Relaxed structures from a DFT study of an adlayer of N(CH3)2 on Si/Ti-terminated Ti5Si3(0001)

They can include metastable forms and reference structures, such as a clean host or a free molecule. Learned potentials proposed many of the starting structures, and made any amorphous part.

A slab (C12H36N6Si36Ti54, net moment 1.3 μB), relaxed in rev-vdW-DF2 with the first 48 atoms held:
144
Lattice="12.894 0 0 -6.447 11.1665 0 0 0 25" pbc="T T F"
Si 6.447 0.807 6
Si 2.525 1.458 6
Si 10.369 1.458 6
Ti 0 1.858 6
Ti 4.838 2.793 6
Ti 8.056 2.793 6
Si 0 4.529 6
Si 3.922 5.18 6
Si 8.972 5.18 6
Ti 6.447 5.58 6
Ti -1.609 6.515 6
Ti 1.609 6.515 6
Si 6.447 8.251 6
Si -2.525 8.902 6
Si 2.525 8.902 6
Ti 0 9.303 6
Ti -4.838 10.237 6
Ti 4.838 10.237 6
Ti 4.298 0 7.276
Ti 8.596 0 7.276
Ti -2.149 3.722 7.276
Ti 2.149 3.722 7.276
Ti -4.298 7.444 7.276
Ti 4.298 7.444 7.276
Ti 1.609 0.929 8.552
Ti 11.285 0.929 8.552
Ti 6.447 1.864 8.552
Si 3.922 2.264 8.552
Si 8.972 2.264 8.552
Si 0 2.915 8.552
Ti 4.838 4.651 8.552
Ti 8.056 4.651 8.552
Ti 0 5.586 8.552
Si -2.525 5.987 8.552
Si 2.525 5.987 8.552
Si 6.447 6.637 8.552
Ti -1.609 8.373 8.552
Ti 1.609 8.373 8.552
Ti 6.447 9.308 8.552
Si -3.922 9.709 8.552
Si 3.922 9.709 8.552
Si 0 10.36 8.552
Ti 4.298 0 9.829
Ti 8.596 0 9.829
Ti -2.149 3.722 9.829
Ti 2.149 3.722 9.829
Ti -4.298 7.444 9.829
Ti 4.298 7.444 9.829
Ti 4.861 2.827 11.027
Ti 8.032 2.827 11.025
Ti -1.586 6.549 11.027
Ti 1.585 6.55 11.025
Ti -4.862 10.272 11.025
Ti 4.861 10.271 11.027
Si 6.447 0.816 11.103
Ti 0 1.798 11.051
Si 0 4.538 11.103
Ti 6.447 5.52 11.051
Si 6.447 8.26 11.103
Ti 0 9.242 11.051
Si 2.575 1.48 11.173
Si 10.318 1.48 11.173
Si 3.871 5.203 11.174
Si 9.022 5.202 11.172
Si -2.576 8.925 11.173
Si 2.575 8.924 11.172
Ti -2.009 3.692 12.524
Ti 2.008 3.691 12.523
Ti 4.438 7.414 12.524
Ti 8.456 7.413 12.523
Ti -2.009 11.137 12.524
Ti 2.008 11.135 12.523
Si 9.04 2.245 13.449
Si 2.593 5.968 13.45
Si -3.854 9.69 13.45
Ti 1.436 0.923 13.501
Ti 11.458 0.923 13.5
Si 3.854 2.247 13.451
Ti 5.011 4.646 13.5
Ti 7.883 4.645 13.5
Si -2.593 5.968 13.451
Ti -1.436 8.368 13.5
Ti 1.436 8.367 13.5
Si 3.854 9.691 13.451
Ti 6.447 1.916 13.782
Ti 0 5.639 13.782
Ti 6.447 9.361 13.782
Si 0 3.052 14.025
Si 6.447 6.775 14.024
Si 0 10.497 14.024
N 6.447 3.687 15.06
N -0.001 7.409 15.06
N 6.447 11.131 15.06
H 2.141 0.311 15.322
H 10.754 0.312 15.322
H 4.307 4.036 15.322
H 8.587 4.032 15.322
H -2.141 7.756 15.322
H 2.139 7.757 15.322
N 6.448 0.49 15.545
N 0.002 4.212 15.546
N 6.448 7.934 15.545
H 4.353 0.392 15.774
H 8.543 0.386 15.772
H -2.093 4.116 15.775
H 2.096 4.108 15.772
H -4.351 7.83 15.772
H 4.353 7.838 15.774
C 1.162 0.353 15.884
C 11.732 0.355 15.883
C 5.285 4.077 15.884
C 7.609 4.077 15.883
C -1.163 7.797 15.883
C 1.161 7.8 15.883
H 1.037 1.35 16.339
H 11.858 1.353 16.337
H 5.412 5.073 16.339
H 7.484 5.074 16.336
H -1.038 8.794 16.339
H 1.035 8.798 16.336
C 5.253 0.468 16.398
C 7.643 0.466 16.396
C -1.193 4.191 16.398
C 1.197 4.188 16.396
C 5.254 7.913 16.398
C 7.644 7.91 16.397
H 5.104 3.34 16.686
H 7.788 3.343 16.688
H -1.344 7.061 16.686
H 1.341 7.066 16.688
H -5.105 10.785 16.687
H 5.105 10.787 16.687
H 5.185 1.382 17.016
H 7.716 1.381 17.012
H -1.26 5.104 17.017
H 1.27 5.103 17.013
H 5.185 8.827 17.016
H 7.716 8.824 17.013
H -1.163 3.332 17.1
H 1.165 3.331 17.1
H 5.284 7.055 17.1
H 7.612 7.053 17.1
H -1.164 10.776 17.1
H 1.165 10.776 17.1

A slab (C12H36N6Si36Ti54, net moment 1.2 μB), relaxed in rev-vdW-DF2 with the first 48 atoms held:
144
Lattice="12.894 0 0 -6.447 11.1665 0 0 0 25" pbc="T T F"
Si 6.447 0.807 6
Si 2.525 1.458 6
Si 10.369 1.458 6
Ti 0 1.858 6
Ti 4.838 2.793 6
Ti 8.056 2.793 6
Si 0 4.529 6
Si 3.922 5.18 6
Si 8.972 5.18 6
Ti 6.447 5.58 6
Ti -1.609 6.515 6
Ti 1.609 6.515 6
Si 6.447 8.251 6
Si -2.525 8.902 6
Si 2.525 8.902 6
Ti 0 9.303 6
Ti -4.838 10.237 6
Ti 4.838 10.237 6
Ti 4.298 0 7.276
Ti 8.596 0 7.276
Ti -2.149 3.722 7.276
Ti 2.149 3.722 7.276
Ti -4.298 7.444 7.276
Ti 4.298 7.444 7.276
Ti 1.609 0.929 8.552
Ti 11.285 0.929 8.552
Ti 6.447 1.864 8.552
Si 3.922 2.264 8.552
Si 8.972 2.264 8.552
Si 0 2.915 8.552
Ti 4.838 4.651 8.552
Ti 8.056 4.651 8.552
Ti 0 5.586 8.552
Si -2.525 5.987 8.552
Si 2.525 5.987 8.552
Si 6.447 6.637 8.552
Ti -1.609 8.373 8.552
Ti 1.609 8.373 8.552
Ti 6.447 9.308 8.552
Si -3.922 9.709 8.552
Si 3.922 9.709 8.552
Si 0 10.36 8.552
Ti 4.298 0 9.829
Ti 8.596 0 9.829
Ti -2.149 3.722 9.829
Ti 2.149 3.722 9.829
Ti -4.298 7.444 9.829
Ti 4.298 7.444 9.829
Ti 4.872 2.814 11.025
Ti -1.575 6.536 11.025
Ti 4.872 10.258 11.025
Si 6.458 0.778 11.107
Si 10.35 1.483 11.111
Ti 0.014 1.827 11.054
Ti 8.037 2.821 11.052
Si 0.011 4.5 11.106
Si 3.902 5.205 11.111
Ti 6.461 5.549 11.054
Ti 1.59 6.543 11.052
Si 6.458 8.222 11.106
Si -2.544 8.927 11.111
Ti 0.014 9.271 11.054
Ti -4.857 10.265 11.052
Si 2.576 1.488 11.224
Si 9.023 5.21 11.224
Si 2.576 8.932 11.224
Ti 8.618 0.056 12.502
Ti -2.088 3.717 12.502
Ti 2.171 3.778 12.502
Ti 4.359 7.439 12.502
Ti -4.276 7.501 12.502
Ti -2.088 11.161 12.502
Ti 11.402 0.847 13.486
Ti 6.433 2.018 13.469
Si 3.892 2.249 13.478
Si 9.019 2.299 13.545
Si 0.055 2.942 13.546
Ti 4.955 4.569 13.486
Ti -0.014 5.741 13.469
Si -2.555 5.971 13.478
Si 2.572 6.021 13.544
Si 6.502 6.664 13.546
Ti -1.492 8.291 13.486
Ti 6.433 9.463 13.469
Si -3.875 9.743 13.545
Si 3.892 9.693 13.478
Si 0.055 10.387 13.546
Ti 1.602 0.927 14.141
Ti 8.049 4.649 14.141
Ti 1.602 8.372 14.141
N 6.312 3.657 15.037
N -0.135 7.379 15.037
N 6.312 11.101 15.037
H 11.451 1.675 15.347
H 5.003 5.396 15.348
H -1.443 9.119 15.347
H 7.104 1.637 15.359
H 0.657 5.359 15.359
H 7.104 9.081 15.359
C 11.9 0.791 15.886
N 2.276 1.341 15.944
C 6.533 2.458 15.878
C 5.453 4.513 15.886
N 8.724 5.063 15.944
C 0.085 6.181 15.878
C -0.994 8.235 15.886
N 2.277 8.784 15.944
C 6.532 9.903 15.878
H 1.703 3.365 15.988
H 8.155 7.088 15.986
H 1.703 10.807 15.989
H 9.586 3.156 16.217
H 3.139 6.877 16.215
H -3.309 10.601 16.216
H 5.586 2.049 16.267
H -0.862 5.771 16.267
H 5.585 9.493 16.267
H 11.09 0.216 16.363
H 4.644 3.938 16.363
H -1.804 7.661 16.363
C 3.023 0.391 16.746
H -0.381 1.283 16.66
C 2.1 2.589 16.657
H 7.2 2.704 16.721
C 9.47 4.113 16.746
H 6.066 5.005 16.66
C 8.549 6.311 16.656
H 0.752 6.427 16.721
C 3.024 7.834 16.745
H -0.381 8.728 16.66
C 2.101 10.031 16.657
H -5.694 10.149 16.721
H 4.042 0.772 16.977
H -2.405 4.494 16.978
H 4.043 8.214 16.976
H 3.064 2.95 17.077
H -3.382 6.671 17.078
H 3.065 10.393 17.077
H 1.412 2.479 17.524
H 7.858 6.202 17.521
H 1.413 9.92 17.525
H 2.529 0.199 17.723
H 8.976 3.921 17.724
H 2.531 7.641 17.723

A slab (C12H36N6Si36Ti54, net moment 1.2 μB), relaxed in rev-vdW-DF2 with the first 48 atoms held:
144
Lattice="12.894 0 0 -6.447 11.1665 0 0 0 25" pbc="T T F"
Si 6.447 0.807 6
Si 2.525 1.458 6
Si 10.369 1.458 6
Ti 0 1.858 6
Ti 4.838 2.793 6
Ti 8.056 2.793 6
Si 0 4.529 6
Si 3.922 5.18 6
Si 8.972 5.18 6
Ti 6.447 5.58 6
Ti -1.609 6.515 6
Ti 1.609 6.515 6
Si 6.447 8.251 6
Si -2.525 8.902 6
Si 2.525 8.902 6
Ti 0 9.303 6
Ti -4.838 10.237 6
Ti 4.838 10.237 6
Ti 4.298 0 7.276
Ti 8.596 0 7.276
Ti -2.149 3.722 7.276
Ti 2.149 3.722 7.276
Ti -4.298 7.444 7.276
Ti 4.298 7.444 7.276
Ti 1.609 0.929 8.552
Ti 11.285 0.929 8.552
Ti 6.447 1.864 8.552
Si 3.922 2.264 8.552
Si 8.972 2.264 8.552
Si 0 2.915 8.552
Ti 4.838 4.651 8.552
Ti 8.056 4.651 8.552
Ti 0 5.586 8.552
Si -2.525 5.987 8.552
Si 2.525 5.987 8.552
Si 6.447 6.637 8.552
Ti -1.609 8.373 8.552
Ti 1.609 8.373 8.552
Ti 6.447 9.308 8.552
Si -3.922 9.709 8.552
Si 3.922 9.709 8.552
Si 0 10.36 8.552
Ti 4.298 0 9.829
Ti 8.596 0 9.829
Ti -2.149 3.722 9.829
Ti 2.149 3.722 9.829
Ti -4.298 7.444 9.829
Ti 4.298 7.444 9.829
Ti 4.869 2.811 11.036
Ti 8.038 2.809 11.043
Ti 6.451 5.558 11.044
Ti -1.574 6.536 11.04
Ti 1.571 6.535 11.034
Ti -0.003 9.261 11.036
Ti 4.896 10.271 11.026
Si 10.345 1.475 11.128
Ti 0.007 1.825 11.055
Si 0.006 4.497 11.112
Si 6.45 8.223 11.127
Si -2.551 8.924 11.115
Si 2.531 8.906 11.121
Ti -4.863 10.261 11.054
Si 6.465 0.753 11.153
Si 2.568 1.483 11.192
Si 3.884 5.223 11.155
Si 9.012 5.203 11.22
Ti -2.098 3.722 12.509
Ti 2.147 3.735 12.495
Ti -4.275 7.488 12.509
Ti 4.302 7.579 12.52
Ti 2.266 11.102 12.52
Ti -2.137 11.159 12.496
Ti 11.386 0.781 13.493
Ti 6.421 2.011 13.483
Si 3.891 2.247 13.496
Si 9.008 2.26 13.495
Ti 4.954 4.553 13.483
Ti -0.01 5.707 13.496
Si -2.534 5.982 13.525
Si 2.608 5.979 13.474
Si 6.461 6.67 13.497
Ti -1.51 8.303 13.497
Ti 6.37 9.473 13.493
Si 0.035 10.434 13.477
Si 0.029 2.925 13.554
Si -3.899 9.728 13.553
Ti 1.566 8.347 13.779
Si 3.795 9.635 13.986
Ti 1.608 0.926 14.146
Ti 8.044 4.643 14.08
N 6.333 3.654 15.023
N 0.029 7.458 15.057
N 6.342 11.106 15.058
H 7.157 1.645 15.343
H 5.004 5.37 15.347
H 0.866 5.465 15.345
H 7.113 9.072 15.349
H -1.273 9.181 15.349
H 11.415 1.626 15.35
N 2.814 9.068 15.523
H 3.998 7.338 15.751
H 1.91 10.959 15.753
C 11.912 0.778 15.904
N 2.31 1.323 15.944
C 6.625 2.483 15.878
C 5.463 4.489 15.88
N 8.743 5.052 15.884
C 0.233 6.239 15.868
C -0.924 8.243 15.869
C 6.632 9.928 15.904
H 1.345 3.188 16.12
H 9.897 3.298 16.053
H 7.796 6.925 16.052
H -2.976 10.741 16.105
H -0.722 5.794 16.201
H -1.789 7.639 16.198
H 4.659 3.898 16.349
H 11.136 0.182 16.41
H 5.714 2.083 16.352
C 3.403 8.024 16.37
H 5.73 9.556 16.415
C 2.205 10.099 16.37
C 9.64 4.196 16.633
C 8.449 6.257 16.632
C 3.206 0.465 16.691
H -0.381 1.314 16.657
C 2.002 2.522 16.697
H 7.357 2.759 16.657
H 6.066 4.981 16.662
H -5.493 10.182 16.652
H 0.846 6.455 16.761
H -0.431 8.659 16.765
H -2.307 4.721 16.884
H -3.518 6.818 16.88
H 2.625 7.443 16.897
H 1.312 9.717 16.896
H 4.148 0.994 16.954
H 2.924 3.089 16.951
H 4.056 8.47 17.147
H 2.917 10.439 17.15
H 9.194 3.88 17.601
H 7.955 6.028 17.602
H 2.755 0.139 17.653
H 1.508 2.283 17.664

A slab (C12H36N6Si36Ti54, net moment 1.2 μB), relaxed in rev-vdW-DF2 with the first 48 atoms held:
144
Lattice="12.894 0 0 -6.447 11.1665 0 0 0 25" pbc="T T F"
Si 6.447 0.807 6
Si 2.525 1.458 6
Si 10.369 1.458 6
Ti 0 1.858 6
Ti 4.838 2.793 6
Ti 8.056 2.793 6
Si 0 4.529 6
Si 3.922 5.18 6
Si 8.972 5.18 6
Ti 6.447 5.58 6
Ti -1.609 6.515 6
Ti 1.609 6.515 6
Si 6.447 8.251 6
Si -2.525 8.902 6
Si 2.525 8.902 6
Ti 0 9.303 6
Ti -4.838 10.237 6
Ti 4.838 10.237 6
Ti 4.298 0 7.276
Ti 8.596 0 7.276
Ti -2.149 3.722 7.276
Ti 2.149 3.722 7.276
Ti -4.298 7.444 7.276
Ti 4.298 7.444 7.276
Ti 1.609 0.929 8.552
Ti 11.285 0.929 8.552
Ti 6.447 1.864 8.552
Si 3.922 2.264 8.552
Si 8.972 2.264 8.552
Si 0 2.915 8.552
Ti 4.838 4.651 8.552
Ti 8.056 4.651 8.552
Ti 0 5.586 8.552
Si -2.525 5.987 8.552
Si 2.525 5.987 8.552
Si 6.447 6.637 8.552
Ti -1.609 8.373 8.552
Ti 1.609 8.373 8.552
Ti 6.447 9.308 8.552
Si -3.922 9.709 8.552
Si 3.922 9.709 8.552
Si 0 10.36 8.552
Ti 4.298 0 9.829
Ti 8.596 0 9.829
Ti -2.149 3.722 9.829
Ti 2.149 3.722 9.829
Ti -4.298 7.444 9.829
Ti 4.298 7.444 9.829
Ti 0.009 1.814 11.035
Ti 4.862 2.806 11.044
Ti 8 2.825 11.036
Ti 6.448 5.553 11.044
Ti -1.574 6.522 11.026
Ti 0.012 9.269 11.026
Ti -4.891 10.268 11.04
Ti 4.881 10.252 11.035
Si 2.556 1.473 11.132
Si 10.37 1.458 11.101
Ti 1.575 6.535 11.054
Si 6.449 8.217 11.132
Si -2.522 8.901 11.12
Si 6.437 0.758 11.165
Si -0.015 4.47 11.166
Si 3.889 5.199 11.184
Si 9.009 5.213 11.165
Si 2.569 8.945 11.166
Ti 8.629 0.145 12.518
Ti 10.635 3.621 12.518
Ti 2.15 3.726 12.504
Ti 4.296 7.442 12.504
Ti -4.288 7.572 12.524
Ti -2.255 11.094 12.524
Si -2.589 5.947 13.446
Si 0.002 10.436 13.444
Ti 1.514 0.792 13.495
Ti 6.534 2.024 13.495
Si 3.909 2.244 13.504
Si -0.017 2.98 13.478
Ti 7.961 4.496 13.495
Ti 0.023 5.715 13.503
Si 6.458 6.659 13.505
Ti 1.51 8.29 13.503
Ti 6.519 9.46 13.495
Si 3.858 9.691 13.478
Si 2.535 5.981 13.551
Ti 11.331 0.903 13.793
Ti -1.569 8.35 13.77
Si 9.105 2.187 14.016
Si -3.812 9.645 13.998
Ti 4.85 4.644 14.08
N 6.541 3.667 15.043
N 12.868 0.017 15.066
N -0.034 7.466 15.053
H 5.77 1.635 15.341
H 1.344 1.7 15.324
H 7.918 5.349 15.341
H -0.869 5.476 15.342
H 1.27 9.186 15.338
H 5.651 9.155 15.326
N 10.088 1.62 15.55
N -2.805 9.062 15.519
H -3.972 7.32 15.744
H -1.873 10.94 15.747
H -1.863 3.493 15.776
H 2.491 11.033 15.776
C 0.904 0.823 15.883
C 6.24 2.498 15.896
C 7.401 4.515 15.896
N 4.126 5.062 15.876
C -0.248 6.255 15.871
C 0.907 8.26 15.869
C 6.19 9.975 15.884
H 5.035 6.955 16.03
H 3.003 3.289 16.055
H 0.702 5.816 16.224
H 1.762 7.659 16.224
H 1.713 0.214 16.32
H 7.122 9.581 16.321
C 9.482 0.589 16.399
H 7.134 2.132 16.424
C 10.678 2.66 16.4
H 8.162 3.924 16.43
C -3.411 8.029 16.367
C -2.213 10.101 16.37
H 5.458 2.756 16.63
C 3.235 4.2 16.625
H 6.783 5.067 16.625
C 4.402 6.275 16.617
H 0.369 1.336 16.701
H -0.88 6.476 16.749
H 0.399 8.698 16.746
H 5.478 10.183 16.702
H 2.275 4.71 16.855
H 3.465 6.816 16.873
H -2.644 7.474 16.938
H -1.353 9.71 16.944
H 10.248 0.049 16.985
H 11.527 2.267 16.986
H 8.781 1.04 17.131
H 9.935 3.042 17.13
H -4.099 8.482 17.11
H -2.951 10.474 17.109
H 3.676 3.909 17.604
H 4.908 6.059 17.584

A slab (C14H42N7Si36Ti54, net moment 1.2 μB), relaxed in rev-vdW-DF2 with the first 48 atoms held:
153
Lattice="12.894 0 0 -6.447 11.1665 0 0 0 25" pbc="T T F"
Si 6.447 0.807 6
Si 2.525 1.458 6
Si 10.369 1.458 6
Ti 0 1.858 6
Ti 4.838 2.793 6
Ti 8.056 2.793 6
Si 0 4.529 6
Si 3.922 5.18 6
Si 8.972 5.18 6
Ti 6.447 5.58 6
Ti -1.609 6.515 6
Ti 1.609 6.515 6
Si 6.447 8.251 6
Si -2.525 8.902 6
Si 2.525 8.902 6
Ti 0 9.303 6
Ti -4.838 10.237 6
Ti 4.838 10.237 6
Ti 4.298 0 7.276
Ti 8.596 0 7.276
Ti -2.149 3.722 7.276
Ti 2.149 3.722 7.276
Ti -4.298 7.444 7.276
Ti 4.298 7.444 7.276
Ti 1.609 0.929 8.552
Ti 11.285 0.929 8.552
Ti 6.447 1.864 8.552
Si 3.922 2.264 8.552
Si 8.972 2.264 8.552
Si 0 2.915 8.552
Ti 4.838 4.651 8.552
Ti 8.056 4.651 8.552
Ti 0 5.586 8.552
Si -2.525 5.987 8.552
Si 2.525 5.987 8.552
Si 6.447 6.637 8.552
Ti -1.609 8.373 8.552
Ti 1.609 8.373 8.552
Ti 6.447 9.308 8.552
Si -3.922 9.709 8.552
Si 3.922 9.709 8.552
Si 0 10.36 8.552
Ti 4.298 0 9.829
Ti 8.596 0 9.829
Ti -2.149 3.722 9.829
Ti 2.149 3.722 9.829
Ti -4.298 7.444 9.829
Ti 4.298 7.444 9.829
Ti 1.574 6.54 11.016
Ti -1.544 6.555 11.04
Ti -0.006 9.283 10.994
Ti 4.845 10.231 11.029
Si 2.542 1.468 11.076
Si 10.336 1.473 11.116
Ti -0.008 1.793 11.051
Ti 4.85 2.802 11.081
Ti 8.043 2.808 11.055
Si 0.026 4.488 11.139
Ti 6.459 5.542 11.071
Si 6.442 8.182 11.145
Si -2.55 8.941 11.119
Si 2.543 8.924 11.122
Ti -4.888 10.243 11.068
Si 6.433 0.783 11.197
Si 3.88 5.181 11.194
Si 9.039 5.196 11.201
Ti 8.595 0.028 12.484
Ti 4.215 0.085 12.526
Ti 2.158 3.605 12.522
Ti -2.034 3.671 12.505
Ti 4.26 7.414 12.486
Ti -4.253 7.467 12.494
Ti 1.383 8.301 13.422
Si -0.044 10.413 13.45
Ti 11.343 0.79 13.491
Si 9.032 2.3 13.522
Si 2.438 5.942 13.466
Si -2.456 5.956 13.475
Si 6.46 6.724 13.476
Ti -1.494 8.338 13.505
Ti 6.378 9.444 13.473
Si 3.776 9.626 13.498
Si 4.037 2.364 13.648
Si 0.072 2.764 13.573
Si -3.917 9.706 13.588
Ti 6.531 1.791 13.844
Ti 8.155 4.746 13.837
Ti 4.771 4.822 13.918
Ti 0.001 5.565 14.186
Ti 1.577 0.757 14.373
N -0.021 7.597 15.041
N 6.179 10.984 15.086
H 2.115 8.033 15.287
H 11.353 1.578 15.378
H -2.183 7.842 15.355
H 6.879 8.92 15.366
H 4.238 7.39 15.613
N 6.75 1.277 15.732
H 8.178 7.148 15.73
H -1.99 4.037 15.831
N 8.26 5.037 15.77
N 4.649 5.334 15.796
C 1.124 8.12 15.818
C 11.713 0.646 15.902
H 8.841 1.036 15.87
C -1.191 7.903 15.893
C 6.292 9.737 15.877
H 4.651 1.145 16.006
N -0.061 4.853 16.009
H 1.612 2.704 16.053
H 0.964 9.168 16.114
N 2.248 0.695 16.186
H 5.302 9.342 16.156
H 10.844 0.065 16.26
H 8.838 3.076 16.257
C 7.931 0.825 16.441
H 5.1 3.37 16.417
C 4.439 6.638 16.388
H -1.107 8.894 16.371
C 5.59 0.905 16.521
C 8.236 6.321 16.451
C -1.238 4.259 16.599
H 1.907 5.376 16.554
H -3.536 9.925 16.648
H 1.447 10.897 16.614
C 8.432 3.968 16.742
H -1.31 7.127 16.667
H 1.304 7.515 16.716
H -0.856 10.978 16.718
H 12.249 1.065 16.77
C 1.977 1.976 16.803
C 4.849 4.35 16.842
H 6.886 9.913 16.784
C 0.951 5.094 17.017
H 5.332 6.96 16.963
H -0.989 3.325 17.149
H 7.375 6.394 17.146
H 9.152 6.452 17.065
H 3.594 6.622 17.11
C -3.77 10.877 17.148
H 7.477 3.683 17.216
H 2.888 2.409 17.261
H -1.701 4.94 17.347
H 8.003 1.298 17.442
H 5.603 1.408 17.513
H 3.941 4.246 17.473
H 5.673 4.656 17.518
H 1.209 1.9 17.605
H 1.124 4.193 17.634
H 9.123 4.276 17.55
H 3.572 0.047 17.705
H 0.642 5.887 17.735
H -4.546 10.69 17.924

A slab (C14H42N7Si36Ti54, net moment 1.3 μB), relaxed in rev-vdW-DF2 with the first 48 atoms held:
153
Lattice="12.894 0 0 -6.447 11.1665 0 0 0 25" pbc="T T F"
Si 6.447 0.807 6
Si 2.525 1.458 6
Si 10.369 1.458 6
Ti 0 1.858 6
Ti 4.838 2.793 6
Ti 8.056 2.793 6
Si 0 4.529 6
Si 3.922 5.18 6
Si 8.972 5.18 6
Ti 6.447 5.58 6
Ti -1.609 6.515 6
Ti 1.609 6.515 6
Si 6.447 8.251 6
Si -2.525 8.902 6
Si 2.525 8.902 6
Ti 0 9.303 6
Ti -4.838 10.237 6
Ti 4.838 10.237 6
Ti 4.298 0 7.276
Ti 8.596 0 7.276
Ti -2.149 3.722 7.276
Ti 2.149 3.722 7.276
Ti -4.298 7.444 7.276
Ti 4.298 7.444 7.276
Ti 1.609 0.929 8.552
Ti 11.285 0.929 8.552
Ti 6.447 1.864 8.552
Si 3.922 2.264 8.552
Si 8.972 2.264 8.552
Si 0 2.915 8.552
Ti 4.838 4.651 8.552
Ti 8.056 4.651 8.552
Ti 0 5.586 8.552
Si -2.525 5.987 8.552
Si 2.525 5.987 8.552
Si 6.447 6.637 8.552
Ti -1.609 8.373 8.552
Ti 1.609 8.373 8.552
Ti 6.447 9.308 8.552
Si -3.922 9.709 8.552
Si 3.922 9.709 8.552
Si 0 10.36 8.552
Ti 4.298 0 9.829
Ti 8.596 0 9.829
Ti -2.149 3.722 9.829
Ti 2.149 3.722 9.829
Ti -4.298 7.444 9.829
Ti 4.298 7.444 9.829
Ti -0.002 1.8 11.014
Ti 8.045 2.806 11.038
Ti -1.577 6.55 11.018
Ti 1.563 6.55 11.003
Ti -0.002 9.25 11.042
Ti -4.875 10.257 11.048
Si 6.452 0.799 11.13
Si 2.553 1.476 11.144
Si 10.333 1.475 11.144
Ti 4.85 2.804 11.056
Si -0.001 4.535 11.098
Ti 6.445 5.541 11.077
Si -2.557 8.925 11.111
Si 2.549 8.913 11.101
Ti 4.861 10.246 11.068
Si 3.861 5.2 11.226
Si 9.028 5.196 11.218
Si 6.448 8.194 11.155
Ti -2.008 3.681 12.507
Ti 2.008 3.663 12.513
Ti -4.312 7.479 12.504
Ti 4.317 7.478 12.511
Ti 2.118 11.106 12.515
Ti -2.105 11.153 12.506
Si -2.548 5.978 13.44
Si 2.525 5.977 13.398
Ti -1.423 8.356 13.444
Ti 1.429 0.925 13.515
Ti 11.468 0.935 13.47
Si 9.043 2.229 13.459
Si 3.888 2.274 13.531
Si 6.457 6.6 13.526
Ti 1.438 8.361 13.465
Si -3.914 9.731 13.532
Si 3.944 9.697 13.592
Ti 6.471 1.814 13.67
Ti -0.004 5.642 13.747
Ti 8.119 4.617 13.792
Ti 4.76 4.703 13.848
Si -0.011 10.448 13.869
Si -0.005 3.087 13.993
Ti 6.534 9.333 14.268
N -0.067 0.188 15.09
N -0.002 7.361 15.076
H 10.681 0.665 15.277
N 6.429 0.41 15.444
H 2.075 0.474 15.403
H 1.873 8.524 15.406
H -1.818 8.602 15.379
N 0.006 4.231 15.507
H 8.516 0.156 15.723
H 4.32 0.405 15.669
H -2.095 4.225 15.745
N 8.129 4.31 15.73
H 2.111 4.18 15.761
N 4.631 4.782 15.793
C 1.216 7.696 15.841
C -1.2 7.758 15.838
C 1.082 0.603 15.923
C 11.646 0.633 15.866
H 7.474 6.321 15.944
H 4.217 6.845 15.91
H -3.906 8.085 15.915
H 1.864 6.829 15.979
H -1.882 6.918 16.01
H 8.905 2.383 16.072
H 5.247 2.805 16.129
N 7.011 8.756 16.095
C 7.589 0.132 16.311
C 5.221 0.265 16.279
H 0.983 1.637 16.282
H 11.805 1.621 16.321
C -1.187 4.288 16.358
C 1.196 4.254 16.365
C 7.852 5.484 16.544
C 8.518 3.245 16.628
C 4.325 5.969 16.565
C 4.806 3.647 16.674
C -4.562 8.552 16.66
H 5.003 8.957 16.729
H -1.262 10.429 16.745
H 4.945 11.076 16.654
H 0.974 8.123 16.827
H -0.937 8.212 16.807
H 1.044 10.298 16.773
H -5.255 11.097 16.786
H -1.205 5.226 16.941
H 1.221 5.184 16.959
H -4.08 9.498 16.991
H 7.649 0.861 17.133
H 5.222 1.003 17.099
H 3.84 3.304 17.108
H 1.172 3.423 17.099
H -1.184 3.463 17.098
H 8.777 5.803 17.067
C 6.019 8.868 17.147
H 7.658 2.921 17.247
H 3.395 5.838 17.157
H 9.298 3.588 17.34
H 7.101 5.259 17.328
H 5.13 6.178 17.295
H 5.471 3.896 17.526
H 8.284 7.899 17.553
H 6.032 7.971 17.798
H 6.199 9.738 17.819
